Relaxed structures: amorphous SiO2/HfO2 with an oxide layer of 75% Zr and 25% V

Each slab has the added oxide between SiO2 below and HfO2 above. Learned potentials melted, quenched and relaxed it. DFT then relaxed only its middle, for up to 12 steps.

A slab (Hf24O113Si24V2Zr6), relaxed in r2SCAN:
169
Lattice="10.5 0 0 0 10.5 0 0 0 30" pbc="T T F"
O 3.506 0.895 5.46
O 6.03 0.002 5.587
O 0.724 1.404 5.61
O 8.492 1.073 5.688
O 3.828 8.836 5.899
Si 4.524 10.298 6.123
Si 2.151 1.126 6.343
Si 7.138 0.727 6.533
Si 9.848 1.529 6.467
O 7.426 4.479 6.516
O 1.508 7.546 6.46
O 4.62 3.964 6.572
O 1.972 4.996 6.669
O 9.909 5.659 6.75
O 9.697 3.078 6.874
Si 2.565 8.672 6.943
O 6.497 2.115 7.103
Si 0.924 6.165 7.134
O 1.912 10.171 7.065
O 2.488 2.455 7.239
Si 6.124 3.7 7.175
Si 3.104 3.962 7.239
Si 8.919 4.444 7.222
O 7.571 10.186 7.716
O 4.598 0.019 7.761
O 9.974 0.565 7.78
O 3.237 8.404 8.418
Si 8.942 10.105 8.599
O 6.092 4.233 8.718
O 3.309 4.565 8.704
O 0.801 6.593 8.704
O 8.658 4.427 8.841
O 9.435 8.549 8.833
Si 4.135 9.627 9.046
Si 0.146 7.811 9.653
O 1.093 9.102 9.715
O 3.16 0.138 9.838
Si 7.336 4.217 9.765
O 5.461 9.563 9.977
O 8.204 10.339 10.051
Si 3.775 4.852 10.203
O 4.782 6.141 10.337
O 7.086 7.834 10.553
Si 6.957 9.447 10.644
O 7.069 2.884 10.694
Si 1.884 10.123 10.652
O 4.471 3.514 10.846
O 7.242 5.387 10.851
O 2.359 5.076 10.965
O 1.008 0.914 11.063
Si 6.185 6.595 11.103
O 10.305 7.436 11.249
Si 5.726 2.904 11.634
O 2.414 9.225 11.869
O 7.039 9.909 12.202
O 5.456 1.471 12.29
O 1.028 3.207 12.423
Si 1.843 4.621 12.44
Si 0.826 1.589 12.531
O 5.787 6.803 12.634
O 5.911 3.912 12.948
Si 0.007 7.141 12.864
O 0.846 5.78 12.972
O 9.907 1.02 13.099
Si 6.024 0.208 13.153
O 3.187 4.643 13.331
O 2.045 1.019 13.485
O 4.831 9.743 13.532
Zr 2.93 9.33 13.724
O 8.398 3.034 13.849
O 9.178 6.926 13.797
O 0.695 8.365 13.782
Zr 4.488 6.004 13.938
O 3.317 7.485 14.241
V 7.073 3.865 14.257
O 6.775 0.742 14.543
O 7.264 5.524 14.695
Zr 9.011 1.094 14.869
O 0.188 2.156 15.206
Si 8.707 6.183 15.171
O 4.134 0.877 15.391
Si 0.504 8.876 15.388
Hf 2.111 1.491 15.498
O 9.682 9.806 15.507
O 1.822 9.857 15.504
O 6.423 3.069 15.599
O 2.279 3.455 15.639
O 9.637 4.928 15.586
O 4.66 5.487 15.839
V 5.559 1.525 16.037
O 0.759 7.679 16.427
O 8.357 7.077 16.472
Zr 0.08 3.588 16.673
O 8.81 2.167 16.923
Zr 3.431 4.462 16.928
O 4.558 2.687 17.093
O 1.465 5.056 17.299
O 6.128 0.768 17.379
O 1.433 1.701 17.41
Hf 1.24 6.839 18.202
O 9.854 5.638 18.397
O 3.47 5.979 18.49
Zr 8.317 7.025 18.47
O 6.464 6.043 18.67
O 6.632 8.555 18.748
O 6.721 3.429 18.762
O 10.135 8.142 18.837
O 3.062 8.405 18.786
Hf 8.299 2.11 18.88
O 10.248 3.069 18.901
O 3.173 3.477 18.925
Hf 5.012 2.243 19.051
Hf 4.916 7.348 19.12
Hf 1.665 2.052 19.298
O 8.755 0.256 19.55
O 3.518 0.939 19.524
O 6.447 1.146 19.922
O 1.133 0.343 20.118
O 1.34 5.857 20.129
Hf 10.084 4.694 20.255
Hf 6.67 4.781 20.312
Hf 10.147 9.459 20.321
Hf 2.94 9.66 20.307
Hf 6.859 9.775 20.296
Hf 3.118 4.895 20.375
O 8.384 5.873 20.393
O 8.418 3.313 20.732
O 4.859 6.048 20.667
O 4.904 8.838 20.705
O 4.917 3.424 20.766
O 1.434 3.401 20.859
O 1.393 8.496 20.913
O 8.38 8.575 20.891
O 3.135 4.543 22.469
O 6.64 4.542 22.465
O 10.15 4.543 22.469
O 3.144 9.792 22.477
O 6.647 9.793 22.478
O 10.149 9.794 22.473
O 3.147 2.016 22.669
O 6.651 2.017 22.667
O 10.149 2.016 22.671
O 3.142 7.267 22.67
O 6.644 7.266 22.661
O 10.143 7.268 22.664
Hf 1.397 3.134 22.957
Hf 4.897 3.132 22.951
Hf 8.4 3.131 22.954
Hf 1.393 8.384 22.957
Hf 4.894 8.384 22.961
Hf 8.395 8.384 22.957
Hf 6.642 5.797 24.05
Hf 3.148 0.547 24.06
Hf 6.65 0.549 24.06
Hf 10.149 0.545 24.061
Hf 3.14 5.794 24.054
Hf 10.143 5.798 24.054
O 1.394 4.504 24.431
O 4.89 4.503 24.42
O 8.393 4.506 24.421
O 1.396 9.753 24.432
O 4.897 9.754 24.434
O 8.402 9.754 24.43
O 1.4 1.696 24.488
O 4.901 1.696 24.48
O 8.398 1.697 24.487
O 1.389 6.947 24.484
O 4.895 6.944 24.482
O 8.39 6.946 24.481

A slab (Hf24O113Si24V2Zr6), relaxed in r2SCAN:
169
Lattice="10.5 0 0 0 10.5 0 0 0 29" pbc="T T F"
O 4.682 3.587 5.077
O 3.889 1.062 5.161
O 7.399 4.626 5.189
O 5.248 6.187 5.155
O 4.439 8.883 5.251
O 2.062 2.992 5.514
O 0.279 1.008 5.594
Si 5.783 4.693 5.573
Si 3.622 2.554 5.8
O 9.86 3.636 5.765
O 9.553 6.292 5.923
Si 5.192 7.603 5.949
O 8.658 9.953 5.85
Si 4.602 10.347 5.959
O 6.201 0.14 6.126
Si 0.587 2.57 6.086
Si 8.778 4.847 6.09
O 6.732 8.081 6.226
O 0.325 8.695 6.361
Si 10.162 10.208 6.391
Si 7.301 9.563 6.629
Si 10.303 7.266 7.015
O 5.727 4.439 7.165
O 4.367 7.405 7.32
O 3.867 2.398 7.42
O 4.069 10.345 7.504
O 8.222 4.952 7.636
O 1.017 6.368 7.631
O 0.714 2.523 7.702
O 10.142 0.188 7.945
O 7.586 9.566 8.232
Si 6.739 4.906 8.323
O 9.318 7.638 8.259
Si 4.22 1.172 8.446
Si 10.347 1.604 8.713
O 5.827 1.399 8.819
O 8.708 2.047 8.767
Si 4.479 6.776 8.793
O 3.193 5.794 9.035
O 5.974 6.148 8.987
Si 1.664 6.393 9.176
Si 8.502 8.656 9.203
Si 7.191 2.157 9.385
O 6.829 3.738 9.441
O 3.255 1.17 9.705
O 1.931 7.893 9.801
O 4.485 8.021 9.834
O 0.401 1.519 10.194
O 9.612 9.322 10.182
O 0.762 5.617 10.324
O 7.441 8.049 10.277
Si 3.209 8.205 10.816
O 7.302 1.571 10.891
Si 3.317 0.803 11.282
O 3.166 9.707 11.398
Si 10.023 8.944 11.711
Si 0.551 1.264 11.787
Si 7.189 8.535 11.795
O 4.714 1.378 11.851
Si 0.422 5.986 11.91
Si 6.283 1.012 11.998
O 3.416 7.137 11.999
O 0.372 7.613 11.95
O 6.367 9.907 11.991
O 2.127 1.551 12.077
O 0.344 10.213 12.233
O 8.632 8.7 12.513
O 9.998 2.104 12.64
O 9.538 5.42 12.59
O 6.392 7.4 12.594
O 1.543 5.504 12.957
O 6.705 1.84 13.34
O 4.403 4.52 13.52
O 6.933 5.077 13.734
Zr 3.246 6.169 13.699
Si 6.579 6.63 13.977
Zr 8.985 1.812 14.338
Hf 5.775 3.363 14.28
O 2.943 8.484 14.372
O 8.401 10.482 14.42
Zr 8.991 5.074 14.467
O 0.055 3.591 14.748
O 5.199 6.785 14.803
O 7.94 6.984 14.852
O 7.878 3.376 15.087
O 10.359 8.542 15.331
O 2.385 4.732 15.36
O 4.526 2.361 15.508
O 6.368 9.168 15.454
Zr 8.384 8.994 15.628
Hf 4.568 8.573 15.679
O 10.028 1.354 15.969
V 1.069 4.107 16.037
Hf 1.642 8.755 15.966
O 10.234 5.553 16.135
O 2.969 7.083 16.197
O 3.31 10.164 16.325
Hf 3.651 1.552 17.028
O 1.709 2.668 17.025
O 8.62 9.968 17.552
O 8.305 7.467 17.673
O 5.002 7.863 17.655
O 1.124 10.163 17.66
Hf 10.056 0.921 17.811
O 5.443 2.611 17.819
O 1.188 7.617 17.776
O 1.383 5.038 17.901
O 8.219 4.98 17.937
O 4.869 5.271 17.899
O 5.112 0.279 18.03
Zr 3.103 6.424 18.036
O 8.034 1.937 18.101
Hf 10.028 6.278 18.093
Hf 6.595 6.421 18.256
V 6.484 1.424 18.664
O 3.233 2.543 19.05
O 10.255 2.595 19.071
Hf 1.527 3.588 19.285
Zr 8.421 8.912 19.315
Hf 1.338 9.034 19.35
Hf 4.785 9.172 19.323
Hf 8.441 3.659 19.38
Hf 4.826 3.841 19.371
O 3.136 7.831 19.446
O 10.058 7.761 19.593
O 6.586 7.859 19.625
O 3.102 5.007 19.826
O 10.047 5.026 19.784
O 6.586 5.08 19.83
O 3.07 10.258 19.834
O 10.079 10.338 19.796
O 6.694 10.428 19.788
O 6.517 2.529 19.994
O 1.346 3.917 21.472
O 4.845 3.917 21.472
O 8.34 3.919 21.475
O 1.356 9.167 21.468
O 4.857 9.167 21.473
O 8.351 9.169 21.469
O 1.349 1.197 21.662
O 4.85 1.195 21.669
O 8.349 1.199 21.666
O 1.35 6.446 21.666
O 4.852 6.446 21.668
O 8.351 6.447 21.667
Hf 10.099 0.084 21.948
Hf 3.099 0.083 21.952
Hf 6.6 0.082 21.955
Hf 3.1 5.333 21.953
Hf 6.599 5.332 21.956
Hf 10.099 5.333 21.955
Hf 1.346 2.668 23.055
Hf 4.846 2.67 23.058
Hf 8.346 2.669 23.059
Hf 1.353 7.921 23.054
Hf 4.854 7.92 23.059
Hf 8.353 7.92 23.056
O 3.095 3.967 23.43
O 6.59 3.964 23.433
O 10.092 3.964 23.429
O 3.104 9.219 23.43
O 6.605 9.216 23.431
O 10.102 9.216 23.421
O 3.094 1.525 23.478
O 6.598 1.522 23.483
O 10.098 1.521 23.479
O 3.101 6.776 23.478
O 6.604 6.772 23.484
O 10.103 6.774 23.482

A slab (Hf24O113Si24V2Zr6), relaxed in r2SCAN:
169
Lattice="10.5 0 0 0 10.5 0 0 0 29" pbc="T T F"
O 6.951 3.549 5.038
O 6.337 0.711 5.108
O 4.456 2.57 5.409
O 8.089 6.135 5.364
O 9.718 8.455 5.42
Si 6.037 2.273 5.549
O 7.079 8.586 5.59
O 1.895 8.942 5.572
O 0.237 0.528 5.715
O 2.039 2.406 6.045
Si 7.242 4.876 6.01
Si 8.378 7.651 5.956
Si 0.393 9.435 6.014
Si 6.135 9.835 6.029
O 3.613 6.975 6.099
O 4.548 9.423 6.079
O 5.799 5.492 6.404
Si 3.227 8.515 6.427
O 9.952 2.892 6.536
Si 0.662 1.818 6.621
Si 3.451 2.865 6.664
O 3.433 4.455 6.946
Si 4.321 5.8 6.97
O 6.229 2.314 7.147
O 8.01 4.345 7.355
O 8.595 7.397 7.543
O 6.647 10.227 7.527
O 0.296 9.447 7.627
Si 8.977 3.139 7.819
O 2.76 8.645 8.001
Si 6.831 1.205 8.148
O 3.767 2.085 8.082
O 0.946 1.65 8.232
O 8.358 1.677 8.25
O 4.397 6.359 8.466
Si 1.286 8.733 8.688
O 0.512 7.299 8.865
O 10.045 3.681 8.957
Si 9.377 7.279 8.953
Si 1.062 3.116 9.214
O 2.209 4.438 9.268
O 5.906 1.111 9.453
Si 4.416 1.769 9.562
O 8.689 5.954 9.621
Si 3.308 5.712 9.666
O 9.066 8.496 10.039
O 1.433 9.275 10.19
O 3.36 0.853 10.348
O 2.522 6.952 10.349
O 4.8 3.103 10.362
O 1.193 2.524 10.706
O 4.311 5.434 10.904
O 6.88 4.68 11.05
Si 7.819 5.96 10.984
O 7.027 7.397 11.202
Si 2.263 8.288 11.213
Si 5.298 4.258 11.355
Si 8.458 8.167 11.505
O 3.577 9.102 11.691
Si 3.249 0.221 11.867
Si 0.583 3.087 12.079
O 0.483 4.701 12.1
O 9.05 6.593 12.051
O 9.539 2.532 12.22
O 1.305 7.913 12.508
O 1.788 0.175 12.59
O 4.426 1.065 12.608
O 8.751 9.175 12.669
O 5.19 3.956 12.908
Zr 0.313 6.287 13.315
O 7.228 1.973 13.411
O 1.443 2.7 13.404
Si 8.628 2.838 13.51
O 6.295 10.13 13.463
Si 5.732 1.109 13.564
O 7.952 4.286 13.732
Zr 0.476 9.669 13.867
O 2.226 5.411 14.042
O 10.188 7.801 14.623
Zr 7.6 9.181 14.567
Zr 6.18 3.787 14.663
O 9.64 2.558 14.825
O 9.283 10.403 14.83
O 5.286 1.982 14.854
Zr 1.078 3.584 15.096
O 10.364 5.264 15.106
O 5.128 5.649 15.209
O 7.588 7.081 15.17
V 3.351 5.652 15.361
O 1.444 10.039 15.427
O 5.681 8.735 15.511
O 7.206 0.032 16.129
O 7.408 3.095 16.211
O 2.923 7.058 16.182
Hf 8.742 1.296 16.331
Hf 9.3 6.706 16.276
O 2.989 4.344 16.376
O 3.799 10.329 16.452
O 1.495 2.374 16.609
Hf 6.102 7.149 16.632
V 5.398 10.144 16.826
Hf 1.873 0.228 17.262
O 7.751 7.797 17.519
O 10.354 0.724 17.593
O 8.884 5.203 17.588
O 10.45 7.523 17.628
O 5.614 1.126 17.722
O 6.1 5.257 17.769
O 5.519 8.825 17.998
Hf 2.022 7.021 18.109
O 8.238 1.827 18.23
Hf 7.56 3.742 18.192
O 1.123 5.14 18.178
Hf 2.176 3.334 18.343
O 1.805 9.019 18.294
O 3.032 1.363 18.597
O 3.74 6.512 18.815
O 3.842 3.658 19.318
Hf 9.918 5.54 19.431
Hf 7.168 8.654 19.408
O 8.747 9.931 19.438
Zr 9.798 1.523 19.54
Hf 4.901 1.66 19.499
Hf 5.061 5.318 19.518
Hf 10.389 8.764 19.466
O 8.935 3.769 19.677
O 0.888 2.995 19.781
O 6.228 3.352 19.811
O 8.9 7.246 19.783
O 0.71 0.057 20.042
O 6.254 6.92 20.028
O 1.009 6.984 19.98
O 6.101 10.484 20.03
O 4.933 1.697 21.63
O 10.184 1.697 21.624
O 4.933 5.197 21.631
O 10.184 5.197 21.625
O 4.934 8.696 21.63
O 10.184 8.696 21.626
O 2.211 1.692 21.826
O 7.459 1.692 21.826
O 2.211 5.192 21.824
O 7.46 5.193 21.825
O 2.212 8.692 21.822
O 7.462 8.691 21.826
Hf 1.099 3.442 22.109
Hf 6.347 3.442 22.114
Hf 1.099 6.942 22.108
Hf 6.348 6.942 22.114
Hf 1.099 10.442 22.109
Hf 6.348 10.441 22.115
Hf 3.684 1.69 23.215
Hf 8.936 1.691 23.209
Hf 3.683 5.191 23.214
Hf 8.935 5.192 23.211
Hf 3.683 8.69 23.213
Hf 8.936 8.69 23.212
O 2.538 3.443 23.636
O 4.98 3.444 23.588
O 7.791 3.442 23.636
O 10.231 3.443 23.581
O 2.538 6.941 23.636
O 4.979 6.945 23.588
O 7.79 6.941 23.639
O 10.232 6.944 23.583
O 2.539 10.441 23.637
O 4.979 10.444 23.587
O 7.791 10.441 23.638
O 10.231 10.445 23.582

A slab (Hf24O113Si24V2Zr6), relaxed in r2SCAN:
169
Lattice="10.5 0 0 0 10.5 0 0 0 30" pbc="T T F"
O 7.549 8.555 5.485
O 10.416 8.448 5.622
O 9.002 6.321 5.666
O 5.518 10.246 5.829
O 6.22 2.295 6.017
Si 8.935 7.883 6.026
O 3.552 1.296 6.126
O 8.865 1.651 6.21
O 2.268 9.375 6.238
O 2.024 6.709 6.279
O 0.997 1.225 6.355
O 0.493 4.634 6.425
Si 5.123 1.172 6.507
O 8.237 4.099 6.476
Si 1.264 8.144 6.525
Si 6.49 9.203 6.564
Si 7.66 2.62 6.729
Si 9.44 5.14 6.695
Si 2.34 0.419 6.761
Si 1.809 5.321 7.145
Si 10.136 1.412 7.18
O 3.163 4.462 7.447
O 5.609 8.139 7.419
O 8.773 8.165 7.635
O 7.305 10.165 7.612
O 9.89 0.076 8.058
O 5.156 1.197 8.145
O 0.75 8.021 8.075
O 10.246 2.674 8.208
O 9.471 5.821 8.172
O 7.465 2.416 8.333
Si 8.641 9.618 8.337
O 2.434 0.303 8.37
O 1.423 5.681 8.698
O 5.323 3.706 8.845
Si 4.047 4.688 8.839
O 4.529 6.225 8.851
Si 0.167 6.698 8.871
Si 5.025 7.752 8.895
Si 6.013 2.256 9.042
O 3.753 8.69 9.312
Si 2.963 10.019 9.706
Si 0.149 2.536 9.754
O 8.341 9.492 9.915
O 6.215 7.886 9.959
O 3.258 4.409 10.239
O 0.083 1.159 10.388
O 10.225 7.073 10.352
O 4.041 0.411 10.523
O 0.757 3.777 10.497
O 6.189 1.795 10.566
O 1.741 9.657 10.623
Si 7.221 8.759 10.861
Si 5.351 0.674 11.418
Si 2.174 3.997 11.357
O 6.326 9.885 11.628
Si 9.673 7.507 11.83
O 8.046 7.703 11.774
O 2.596 2.57 11.96
Zr 0.701 0.042 12.086
O 10.249 8.883 12.368
O 1.881 5.036 12.541
O 4.793 1.288 12.812
O 9.906 1.44 12.842
O 10.163 6.36 12.855
O 2.31 0.336 13.227
Si 3.221 1.647 13.177
Si 1.004 5.883 13.638
O 7.703 0.721 14.15
O 2.016 7.102 14.12
Si 9.317 1.087 14.272
O 3.147 2.481 14.549
O 10.094 10.27 14.841
O 0.547 5.194 15.01
O 9.511 2.275 15.34
V 6.581 0.858 15.479
Si 2.685 7.576 15.51
O 5.9 2.408 15.588
O 4.295 7.408 15.646
O 5.251 10.274 15.584
O 2.463 9.17 15.831
Zr 4.039 2.777 16.272
O 9.899 7.821 16.416
Zr 0.492 9.478 16.382
O 6.859 4.815 16.584
O 4.036 4.644 16.741
Hf 0.049 6.033 16.791
O 1.952 6.962 16.849
O 7.443 0.644 16.882
Hf 5.398 6.046 16.907
Zr 10.389 2.69 17.033
O 0.825 0.857 17.127
O 6.445 7.902 17.071
Hf 4.722 9.03 17.09
O 9.392 4.429 17.183
O 1.518 4.135 17.43
O 3.475 1.513 17.656
Hf 7.675 4.32 18.291
O 4.264 7.263 18.326
O 8.812 2.325 18.433
O 8.617 6.329 18.564
O 3.285 9.495 18.596
O 0.793 9.315 18.663
O 8.518 9.543 18.75
O 5.863 9.791 18.694
O 6.263 2.634 18.802
O 0.67 6.071 18.81
Zr 2.045 0.726 18.902
O 6.196 5.793 18.853
Hf 7.372 7.872 18.934
Hf 7.383 0.813 18.984
O 0.816 2.549 19.03
Zr 2.212 7.626 19.097
V 1.849 4.293 19.163
O 3.171 3.299 19.532
O 2.911 5.665 19.683
O 8.737 4.289 20.243
Hf 4.892 2.512 20.296
Hf 9.795 6.11 20.308
Hf 4.789 6.217 20.285
Hf 9.944 9.504 20.282
Hf 4.598 9.618 20.331
O 3.548 0.845 20.393
Hf 9.829 2.543 20.354
O 8.752 0.826 20.521
O 8.743 7.826 20.601
O 6.072 7.875 20.629
O 0.798 0.666 20.707
O 6.088 0.806 20.742
O 0.79 4.34 20.724
O 3.489 7.94 20.691
O 5.567 4.343 20.849
O 0.788 7.783 20.752
O 4.867 2.571 22.427
O 10.119 2.575 22.417
O 4.869 6.068 22.426
O 10.12 6.067 22.416
O 4.872 9.568 22.425
O 10.123 9.566 22.416
O 2.147 2.563 22.619
O 7.394 2.567 22.622
O 2.147 6.063 22.621
O 7.396 6.066 22.622
O 2.15 9.563 22.616
O 7.397 9.566 22.617
Hf 1.037 0.812 22.901
Hf 6.284 0.815 22.91
Hf 1.034 4.313 22.904
Hf 6.282 4.317 22.912
Hf 1.037 7.812 22.901
Hf 6.285 7.816 22.91
Hf 3.618 2.562 24.011
Hf 8.872 2.566 24.004
Hf 3.619 6.062 24.011
Hf 8.873 6.064 24.005
Hf 3.619 9.562 24.008
Hf 8.873 9.564 24.002
O 2.473 0.811 24.432
O 4.915 0.816 24.382
O 7.728 0.815 24.432
O 10.167 0.818 24.37
O 2.472 4.311 24.434
O 4.913 4.317 24.385
O 7.725 4.316 24.435
O 10.165 4.318 24.378
O 2.473 7.814 24.432
O 4.915 7.815 24.382
O 7.727 7.817 24.433
O 10.167 7.814 24.373

A slab (Hf24O113Si24V2Zr6), relaxed in r2SCAN:
169
Lattice="10.5 0 0 0 10.5 0 0 0 29" pbc="T T F"
O 6.747 2.186 5.137
O 5.884 4.93 5.051
O 7.482 9.965 5.203
O 4.007 6.961 5.336
O 6.456 7.503 5.349
O 4.28 2.982 5.5
O 2.08 8.963 5.543
O 2.395 1.121 5.619
Si 5.82 3.424 5.707
O 1.711 3.65 5.703
O 1.597 6.34 5.673
Si 5.43 6.338 5.779
Si 7.099 0.85 6.004
Si 2.645 7.499 6.025
Si 7.484 8.54 6.015
Si 2.865 2.581 6.14
O 9.919 5.189 6.122
O 8.898 7.745 6.062
Si 1.023 4.974 6.314
Si 1.762 10.338 6.374
O 0.201 0.15 6.703
O 5.765 0.5 6.903
O 8.332 1.097 7.024
Si 9.241 6.435 6.952
O 6.34 3.605 7.248
O 5.428 6.012 7.394
O 7.943 5.783 7.643
O 2.886 7.628 7.63
O 7.07 8.876 7.563
O 3.097 2.569 7.739
Si 9.657 0.679 7.834
O 2.472 10.2 7.818
O 1.308 4.886 7.916
Si 6.574 5.019 8.03
O 10.321 6.966 8.073
Si 6.027 9.979 8.154
O 10.076 2.051 8.628
Si 2.364 3.762 8.616
Si 3.154 8.936 8.552
O 4.735 9.194 8.682
O 9.29 9.937 8.811
O 3.537 4.694 9.287
O 6.601 0.284 9.409
O 6.472 4.871 9.604
Si 0.064 6.888 9.686
O 1.689 2.934 9.806
Si 0.325 2.098 10.087
O 1.616 6.503 10.107
O 2.625 9.197 10.069
O 9.772 5.611 10.267
O 10.309 8.335 10.365
Si 9.148 9.536 10.399
O 0.682 0.553 10.561
O 6.744 2.537 10.703
V 2.994 5.63 10.671
Si 7.058 0.948 10.811
O 8.657 0.554 10.941
Si 6.704 4.111 11.004
O 10.107 3.056 11.161
O 3.954 6.904 11.233
Si 2.004 10.243 11.188
O 8.103 8.669 11.353
Si 9.647 4.583 11.534
O 2.863 1.024 11.701
O 8.058 4.515 11.738
O 2.603 4.531 11.862
O 5.564 4.71 12.019
O 6.254 0.396 12.055
O 1.754 9.179 12.383
O 10.387 5.152 12.83
O 7.073 6.775 12.848
Zr 3.016 2.612 12.914
Zr 3.271 7.923 12.899
Si 7.982 8.13 12.908
Si 5.924 5.737 13.273
O 4.247 9.449 13.45
O 4.849 2.111 13.461
O 9.427 7.709 13.516
O 8.798 3.035 13.776
O 4.684 6.589 13.846
O 7.274 9.185 13.915
Zr 5.767 10.491 13.909
O 2.083 6.755 14.147
O 3.673 4.26 14.302
O 6.486 4.665 14.448
Hf 10.477 6.338 14.439
O 2.043 2.097 14.518
V 8.102 3.774 14.972
Si 2.819 5.481 14.979
Zr 5.164 2.992 15.252
O 1.373 4.774 15.343
O 8.987 5.296 15.479
O 4.984 0.945 15.656
O 7.135 2.583 15.723
O 4.754 8.878 16.163
Hf 1.531 2.906 16.292
O 3.541 5.992 16.314
O 10.282 7.319 16.326
O 10.087 2.794 16.491
O 3.945 3.165 16.787
Zr 4.962 7.174 17.049
Zr 3.912 10.468 17.093
O 6.906 7.054 17.341
Hf 8.793 6.232 17.39
O 2.249 1.33 17.579
O 2.426 8.89 17.64
O 7.684 4.373 17.775
Hf 0.214 8.678 17.849
O 1.889 4.237 17.909
O 7.862 1.313 18.041
Hf 9.045 2.845 18.207
O 8.857 8.055 18.421
O 5.097 0.261 18.562
Hf 3.805 3.886 18.616
O 5.112 5.363 18.573
O 9.86 5.118 18.658
O 0.078 10.479 18.681
O 4.87 7.983 18.935
O 0.895 7.408 19.095
O 5.385 2.897 19.424
Hf 6.984 8.085 19.375
Hf 1.433 1.11 19.494
Hf 6.601 1.152 19.501
O 0.14 2.737 19.48
Hf 6.674 4.529 19.537
Hf 2.763 8.034 19.475
Hf 1.015 4.703 19.61
O 2.628 2.938 20.047
O 2.747 5.992 20.017
O 7.599 6.306 20.029
O 7.501 9.859 20.049
O 7.89 2.907 20.064
O 2.615 9.947 20.09
O 1.369 1.091 21.689
O 6.621 1.089 21.691
O 1.366 4.579 21.699
O 6.617 4.578 21.693
O 1.368 8.077 21.688
O 6.619 8.079 21.686
O 3.894 1.082 21.88
O 9.144 1.085 21.887
O 3.89 4.578 21.893
O 9.142 4.582 21.896
O 3.89 8.075 21.877
O 9.141 8.083 21.884
Hf 2.774 2.829 22.179
Hf 8.026 2.833 22.181
Hf 2.774 6.326 22.178
Hf 8.026 6.331 22.175
Hf 2.778 9.829 22.166
Hf 8.029 9.833 22.174
Hf 0.114 1.083 23.273
Hf 5.36 1.078 23.27
Hf 0.11 4.581 23.282
Hf 5.362 4.576 23.276
Hf 0.11 8.082 23.271
Hf 5.359 8.076 23.265
O 6.65 2.83 23.65
O 1.401 6.333 23.65
O 6.65 6.33 23.642
O 1.402 9.833 23.633
O 6.65 9.83 23.638
O 1.402 2.828 23.652
O 4.211 2.824 23.705
O 9.462 2.831 23.709
O 4.212 6.332 23.701
O 9.46 6.337 23.704
O 4.211 9.826 23.691
O 9.463 9.832 23.702
